Relaxed crystal structures

SnTa3S6 (P63/mcm), relaxed in r2SCAN+rVV10:
{"group": "P6_3/mcm", "cell": {"a": 5.767, "c": 14.468}, "sites": [["Sn", "2b", 0, 0, 0], ["Ta", "2a", 0, 0, 0.25], ["Ta", "4c", "1/3", "2/3", 0.25], ["S", "12k", 0.3359, 0, 0.1424]]}

Ta3SiS6 (P63/mcm), no spin, relaxed in r2SCAN+rVV10:
{"group": "P6_3/mcm", "cell": {"a": 5.717, "c": 12.76}, "sites": [["Si", "2b", 0, 0, 0], ["Ta", "2a", 0, 0, 0.25], ["Ta", "4c", "1/3", "2/3", 0.25], ["S", "12k", 0.3327, 0, 0.126]]}

ScHf3S6 (C2/m), relaxed in r2SCAN+rVV10:
{"group": "C2/m", "cell": {"a": 6.263, "b": 10.745, "c": 6.229, "beta": 109.6}, "sites": [["Sc", "2a", 0, 0, 0], ["Hf", "2d", 0, 0.5, 0.5], ["Hf", "4g", 0, 0.3287, 0], ["S", "4i", 0.2506, 0, 0.7501], ["S", "8j", 0.2478, 0.3315, 0.7417]]}

RhTa3S6 (P6322), relaxed in r2SCAN+rVV10:
{"group": "P6_322", "cell": {"a": 5.736, "c": 11.991}, "sites": [["Rh", "2c", "1/3", "2/3", 0.25], ["Ta", "2a", 0, 0, 0], ["Ta", "4f", "1/3", "2/3", 0.5034], ["S", "12i", 0.0032, 0.3325, 0.8692]]}

RuTa3S6 (P6322), no spin, relaxed in r2SCAN+rVV10:
{"group": "P6_322", "cell": {"a": 5.732, "c": 11.893}, "sites": [["Ru", "2c", "1/3", "2/3", 0.25], ["Ta", "2a", 0, 0, 0], ["Ta", "4f", "1/3", "2/3", 0.5025], ["S", "12i", 0.0014, 0.3326, 0.8681]]}

PdTa3S6 (P6322), no spin, relaxed in r2SCAN+rVV10:
{"group": "P6_322", "cell": {"a": 5.777, "c": 12.319}, "sites": [["Pd", "2c", "1/3", "2/3", 0.25], ["Ta", "2a", 0, 0, 0], ["Ta", "4f", "1/3", "2/3", 0.5014], ["S", "12i", 0.0084, 0.3339, 0.874]]}

LiCe3S6 (Cmc21), relaxed in r2SCAN+rVV10:
{"group": "Cmc2_1", "cell": {"a": 10.715, "b": 13.161, "c": 6.658}, "sites": [["Li", "4a", 0, 0.1903, 0], ["Ce", "4a", 0, 0.3916, 0.3788], ["Ce", "8b", 0.1797, 0.1046, 0.4706], ["S", "4a", 0, 0.0271, 0.1847], ["S", "4a", 0, 0.2299, 0.6374], ["S", "8b", 0.16, 0.4714, 0.6722], ["S", "8b", 0.1685, 0.2686, 0.1959]]}

HfZr3S6 (C2/m), relaxed in r2SCAN+rVV10:
{"group": "C2/m", "cell": {"a": 6.235, "b": 10.789, "c": 6.304, "beta": 109.08}, "sites": [["Hf", "2a", 0, 0, 0], ["Zr", "2d", 0, 0.5, 0.5], ["Zr", "4h", 0, 0.1759, 0.5], ["S", "4i", 0.2497, 0, 0.7508], ["S", "8j", 0.2471, 0.1678, 0.2348]]}

ScHf3S6 (C2/m), relaxed in r2SCAN+rVV10:
{"group": "C2/m", "cell": {"a": 6.192, "b": 10.71, "c": 6.347, "beta": 108.94}, "sites": [["Sc", "2a", 0, 0, 0], ["Hf", "2d", 0, 0.5, 0.5], ["Hf", "4h", 0, 0.171, 0.5], ["S", "4i", 0.251, 0, 0.7475], ["S", "8j", 0.2499, 0.1683, 0.2457]]}

ScHf3S6 (C2/m), relaxed in PBEsol:
{"group": "C2/m", "cell": {"a": 6.126, "b": 10.605, "c": 6.313, "beta": 108.89}, "sites": [["Sc", "2a", 0, 0, 0], ["Hf", "2d", 0, 0.5, 0.5], ["Hf", "4h", 0, 0.1697, 0.5], ["S", "4i", 0.2544, 0, 0.7512], ["S", "8j", 0.2499, 0.1691, 0.2433]]}
